Relaxed surfaces of Y7N7Tl (P4/mmm)

Miller indices refer to the conventional cell with roughly a = 3.5 Å, c = 20.0 Å. A slab's termination, or an adsorbate's site, needn't be the most stable one. Unless it was free, the lattice is the bulk crystal's, which may come from another functional.

A (001) slab (7 N, 1 Tl and 7 Y atoms), relaxed in r2SCAN with the first 8 atoms held:
15
Lattice="3.4387 0 0 0 3.4387 0 0 0 32.7939" pbc="T T F"
N 0 0 12.533
Y 1.719 1.719 12.527
Y 0 0 14.982
N 1.719 1.719 14.982
N 0 0 17.431
Y 1.719 1.719 17.437
Y 0 0 19.894
N 1.719 1.719 19.919
N 0 0 7.718
Y 1.719 1.719 7.671
N 1.719 1.719 10.046
Y 0 0 10.066
N 0 0 22.265
Y 1.719 1.719 22.302
Tl 0 0 24.919

A (111) slab (35 N, 5 Tl and 35 Y atoms), relaxed in r2SCAN with the first 26 atoms held:
75
Lattice="4.863 0 0 2.4315 20.4685 0 0 0 27.0353" pbc="T T F"
Y 2.432 1.86 11.563
N 4.863 1.854 11.562
N 2.432 4.324 11.858
Y 4.863 4.3 11.855
N 4.863 6.628 12.134
Y 2.432 6.703 12.142
Tl 4.863 9.512 12.479
Y 2.432 12.322 12.815
N 4.863 12.396 12.824
N 2.432 14.7 13.099
Y 4.863 14.725 13.102
Y 2.432 17.164 13.394
N 4.863 17.17 13.395
N 2.432 19.602 13.686
Y 4.863 19.602 13.686
N 2.432 1.565 13.977
Y 4.863 1.571 13.977
Y 2.432 4.011 14.269
N 4.863 4.036 14.272
N 2.432 6.339 14.548
Y 4.863 6.414 14.557
Tl 2.432 9.223 14.893
Y 4.863 12.033 15.229
N 2.432 12.107 15.238
Y 2.432 14.436 15.516
N 4.863 14.411 15.514
Tl 4.863 10.527 7.461
N 4.863 12.931 8.158
Y 2.432 12.982 8.159
Y 4.863 15.324 8.334
N 2.432 15.263 8.351
N 4.863 17.73 8.64
Y 2.432 17.76 8.606
N 2.432 20.173 8.928
Y 4.863 20.18 8.894
N 2.432 2.13 9.23
Y 4.863 2.127 9.193
Y 2.432 4.554 9.473
N 4.863 4.597 9.516
Tl 2.432 9.424 9.486
N 2.432 6.866 9.821
Y 4.863 6.898 9.819
N 2.432 12.728 10.415
Y 4.863 12.577 10.458
Y 2.432 15.038 10.719
N 4.863 15.024 10.661
N 2.432 17.48 10.942
Y 4.863 17.462 10.976
N 4.863 19.898 11.229
Y 2.432 19.895 11.271
N 2.432 16.866 15.834
Y 4.863 16.87 15.816
Y 2.432 19.302 16.108
N 4.863 19.284 16.116
N 4.863 1.234 16.418
Y 2.432 1.265 16.398
N 2.432 3.67 16.677
Y 4.863 3.678 16.656
N 4.863 5.986 16.977
Y 2.432 6.126 16.982
Tl 4.863 9.195 17.398
Y 2.432 11.844 17.535
N 4.863 11.878 17.507
N 2.432 14.116 17.851
Y 4.863 14.172 17.898
N 4.863 16.577 18.137
Y 2.432 16.602 18.186
N 2.432 18.987 18.434
Y 4.863 19.014 18.48
N 2.432 0.919 18.716
Y 4.863 0.961 18.766
Y 2.432 3.378 19.047
N 4.863 3.388 19.009
N 2.432 5.626 19.189
Y 4.863 5.69 19.238

A (113) slab (35 N, 5 Tl and 35 Y atoms), relaxed in r2SCAN with the first 36 atoms held:
75
Lattice="4.863 0 0 2.4315 21.593 0 0 0 29.4081" pbc="T T F"
Y 4.863 9.763 12.227
N 2.432 9.834 12.252
N 2.432 17.486 12.415
Y 4.863 17.486 12.415
N 4.863 3.545 12.579
Y 2.432 3.615 12.604
Y 2.432 12.041 13.045
N 4.863 12.018 13.036
Y 2.432 19.797 13.245
N 4.863 19.791 13.243
Tl 4.863 6.279 13.56
N 2.432 14.359 13.877
Y 4.863 14.354 13.875
Y 2.432 0.516 14.075
N 4.863 0.54 14.083
Y 2.432 8.942 14.516
N 4.863 9.013 14.541
Y 2.432 16.665 14.704
N 4.863 16.665 14.704
N 2.432 2.724 14.867
Y 4.863 2.794 14.892
N 2.432 11.196 15.325
Y 4.863 11.22 15.333
N 2.432 18.97 15.531
Y 4.863 18.975 15.533
Tl 2.432 5.457 15.848
Y 2.432 13.533 16.163
N 4.863 13.538 16.165
Y 2.432 21.288 16.363
N 4.863 21.311 16.372
Y 4.863 8.121 16.804
N 2.432 8.191 16.83
N 2.432 15.843 16.993
Y 4.863 15.843 16.993
N 4.863 1.902 17.156
Y 2.432 1.973 17.181
Y 4.863 11.559 7.809
N 2.432 11.583 7.867
Y 2.432 13.755 8.521
N 4.863 13.715 8.556
Y 4.863 16.04 9.347
N 2.432 16.042 9.399
Y 2.432 10.641 9.909
N 4.863 10.718 9.939
Y 2.432 18.323 10.173
N 4.863 18.315 10.216
N 2.432 12.897 10.76
Y 4.863 12.909 10.789
N 2.432 20.593 11.047
Y 4.863 20.613 11.004
Tl 2.432 7.254 11.469
Y 2.432 15.201 11.587
N 4.863 15.216 11.564
Y 4.863 1.358 11.806
N 2.432 1.368 11.863
Y 2.432 10.375 17.602
N 4.863 10.377 17.551
Y 2.432 18.128 17.819
N 4.863 18.129 17.854
Tl 4.863 4.343 18.089
N 2.432 12.746 18.365
Y 4.863 12.711 18.402
Y 4.863 20.418 18.622
N 2.432 20.44 18.658
Y 2.432 15.003 19.234
N 4.863 15.029 19.196
N 2.432 1.078 19.504
Y 4.863 1.098 19.515
N 2.432 17.296 20.014
Y 4.863 17.284 20.062
Tl 2.432 3.672 20.215
Y 2.432 19.572 20.887
N 4.863 19.633 20.858
N 4.863 0.143 21.556
Y 2.432 0.17 21.642

A (112) slab (35 N, 5 Tl and 35 Y atoms), relaxed in r2SCAN:
75
Lattice="4.863 0 0 0 20.8973 0 0 0 28.1715" pbc="T T F"
Y 0 12.067 7.893
N 2.432 12.12 7.984
Y 2.432 14.349 8.345
N 0 14.302 8.381
Y 0 16.74 8.849
N 2.432 16.748 8.899
N 0 19.108 9.408
Y 2.432 19.116 9.364
Tl 0 8.847 9.499
Y 0 0.601 9.886
N 2.432 0.593 9.931
N 0 11.439 10.137
Y 2.432 11.433 10.15
Y 2.432 2.993 10.433
N 0 3.02 10.473
Y 0 13.836 10.695
N 2.432 13.811 10.659
N 2.432 5.24 11.036
Y 0 5.279 11.005
N 0 16.205 11.153
Y 2.432 16.217 11.183
Tl 2.432 7.91 11.404
Y 0 18.604 11.697
N 2.432 18.6 11.675
N 0 0.084 12.197
Y 2.432 0.094 12.222
Y 0 10.902 12.532
N 2.432 11.034 12.558
N 2.432 2.483 12.735
Y 0 2.466 12.768
N 0 13.271 13.027
Y 2.432 13.281 13.04
N 0 4.77 13.252
Y 2.432 4.874 13.329
Y 0 15.688 13.571
N 2.432 15.706 13.571
Tl 0 7.619 14.086
N 0 18.068 14.086
Y 2.432 18.068 14.086
Y 0 20.448 14.6
N 2.432 20.43 14.6
Y 2.432 10.365 14.843
N 0 10.469 14.92
N 0 1.968 15.144
Y 2.432 1.958 15.132
Y 0 12.773 15.404
N 2.432 12.756 15.436
N 2.432 4.205 15.613
Y 0 4.337 15.639
Y 2.432 15.145 15.949
N 0 15.155 15.974
Y 0 17.532 16.475
N 2.432 17.536 16.497
Tl 2.432 7.329 16.768
N 0 19.931 17.019
Y 2.432 19.919 16.988
N 2.432 9.999 17.135
Y 0 9.96 17.166
Y 0 1.403 17.477
N 2.432 1.428 17.513
N 0 12.219 17.698
Y 2.432 12.246 17.739
N 0 3.8 18.034
Y 2.432 3.806 18.021
N 2.432 14.646 18.241
Y 0 14.637 18.286
Tl 0 6.392 18.672
N 0 17.028 18.763
Y 2.432 17.02 18.808
Y 0 19.397 19.322
N 2.432 19.388 19.273
N 0 0.937 19.79
Y 2.432 0.89 19.827
N 2.432 3.119 20.188
Y 0 3.172 20.278

A (110) slab (35 N, 5 Tl and 35 Y atoms), relaxed in r2SCAN:
75
Lattice="4.863 0 0 0 20.3236 0 0 0 25.026" pbc="T T F"
Tl 2.432 10.162 7.522
N 0 0 7.714
Y 2.432 0 7.671
Y 0 2.43 7.676
N 2.432 2.424 7.722
N 0 4.907 7.729
Y 2.432 4.872 7.692
N 0 15.417 7.729
Y 2.432 15.451 7.692
Y 0 17.893 7.676
N 2.432 17.9 7.722
Y 0 7.21 7.775
N 2.432 7.17 7.825
Y 0 13.114 7.775
N 2.432 13.153 7.825
N 2.432 0 10.043
N 0 2.43 10.043
Tl 0 10.162 10.032
N 0 17.893 10.043
Y 0 0 10.062
Y 2.432 2.437 10.068
Y 0 4.862 10.1
N 2.432 4.881 10.069
N 0 7.218 10.075
Y 2.432 7.311 10.1
Y 2.432 13.013 10.1
N 0 13.106 10.075
N 2.432 15.443 10.069
Y 0 15.461 10.1
Y 2.432 17.887 10.068
N 0 0 12.513
Y 2.432 0 12.513
Y 0 2.429 12.513
N 2.432 2.42 12.513
N 0 4.9 12.513
Y 2.432 4.884 12.513
N 2.432 7.213 12.513
Y 0 7.321 12.513
Tl 2.432 10.162 12.513
Y 0 13.003 12.513
N 2.432 13.11 12.513
N 0 15.424 12.513
Y 2.432 15.439 12.513
Y 0 17.895 12.513
N 2.432 17.903 12.513
Y 0 4.862 14.926
Y 2.432 7.311 14.926
Y 2.432 13.013 14.926
Y 0 15.461 14.926
Y 0 0 14.964
N 2.432 0 14.983
N 0 2.43 14.983
Y 2.432 2.437 14.958
N 2.432 4.881 14.957
N 0 7.218 14.951
Tl 0 10.162 14.994
N 0 13.106 14.951
N 2.432 15.443 14.957
N 0 17.893 14.983
Y 2.432 17.887 14.958
N 2.432 7.17 17.201
N 2.432 13.153 17.201
N 0 0 17.312
Y 0 2.43 17.35
N 2.432 2.424 17.304
N 0 4.907 17.297
Y 2.432 4.872 17.334
Y 0 7.21 17.251
Y 0 13.114 17.251
N 0 15.417 17.297
Y 2.432 15.451 17.334
Y 0 17.893 17.35
N 2.432 17.9 17.304
Y 2.432 0 17.355
Tl 2.432 10.162 17.504

A (211) slab (49 N, 7 Tl and 49 Y atoms), relaxed in r2SCAN with the first 39 atoms held:
105
Lattice="7.6891 0 0 -3.0756 20.3817 0 0 0 26.3681" pbc="T T F"
Y 6.151 0.348 11.264
N 3.076 18.288 11.449
Y 0.769 7.717 11.478
Y 3.076 15.832 11.635
N 0.769 5.329 11.659
Y 0.769 2.854 11.846
N 3.076 13.493 11.812
N 0.769 0.406 12.031
Tl 3.076 10.597 12.031
Y -2.307 18.34 12.216
N 3.076 7.701 12.25
Y 3.076 5.362 12.427
N -2.307 15.865 12.404
N 3.076 2.906 12.613
Y 5.382 13.477 12.584
Y 3.076 0.464 12.798
Y 5.382 7.833 13.011
N 0 18.404 12.983
N 5.382 5.445 13.192
Y 0 15.948 13.168
N 0 13.609 13.345
Y 5.382 2.97 13.379
N 5.382 0.522 13.565
Tl 0 10.713 13.565
Y 2.307 18.456 13.75
N 0 7.817 13.784
N 2.307 15.981 13.937
Y 0 5.478 13.961
N 0 3.022 14.147
Y 2.307 13.593 14.118
Y 0 0.58 14.331
Y 2.307 7.949 14.545
N 4.613 18.52 14.516
N 2.307 5.561 14.726
Y 4.613 16.064 14.702
Y 2.307 3.086 14.913
N 4.613 13.725 14.879
N 2.307 0.638 15.098
Tl 4.613 10.829 15.098
Tl 0.59 11.744 7.819
Y 4.848 4.966 7.865
N 4.881 7.121 7.915
N 4.854 2.437 8.138
Y 4.855 0.127 8.217
N 1.78 18.029 8.48
Y -0.767 7.461 8.577
Y 1.78 15.675 8.581
N 6.927 5.021 8.712
Y 6.966 2.624 8.853
N 1.741 13.365 8.854
N 6.93 0.147 9.051
Y 3.899 18.137 9.207
Y 1.456 5.119 9.427
N 1.444 7.341 9.377
N 3.846 15.629 9.416
N 1.468 2.599 9.689
Y 3.87 13.265 9.675
Y 1.475 0.248 9.794
Y 3.743 7.549 9.752
N 3.826 5.118 9.997
N -1.605 18.172 10.05
Y 3.798 2.71 10.147
Y -1.605 15.749 10.153
N 3.845 0.245 10.324
N -1.611 13.478 10.435
Tl -1.539 10.487 10.485
Y 0.734 18.224 10.503
N 0.768 15.749 10.696
N 6.155 7.6 10.808
Y 6.109 5.239 10.932
Y 0.691 13.389 10.923
N 6.153 2.778 11.138
Y -0.743 18.581 15.223
N -0.767 16.115 15.442
Y -0.736 13.689 15.548
Y 4.648 5.57 15.649
N 4.619 7.916 15.591
N 4.618 3.138 15.927
Y 4.648 0.711 16.04
Y -0.674 8.008 15.98
N -0.718 5.643 16.155
N 1.551 18.648 16.259
Y 6.984 3.178 16.374
Y 1.585 16.227 16.355
N 6.985 0.722 16.524
N 1.55 13.876 16.56
N 1.551 7.936 16.738
Tl 1.565 11.002 16.741
Y 3.923 18.713 16.736
N 3.911 16.175 16.894
Y 1.461 5.647 16.968
Y 3.937 13.846 17.03
N 1.537 3.211 17.148
Y 1.494 0.803 17.333
N -1.53 18.726 17.495
Y 3.577 7.968 17.586
N 3.597 5.723 17.739
Y -1.592 16.328 17.663
N -1.509 13.905 17.777
Y 3.605 3.294 17.98
Tl -1.566 11.293 18.013
N 3.606 0.814 18.096
Y 0.533 18.836 18.318
N 0.528 16.286 18.436
Y 0.544 14.092 18.573
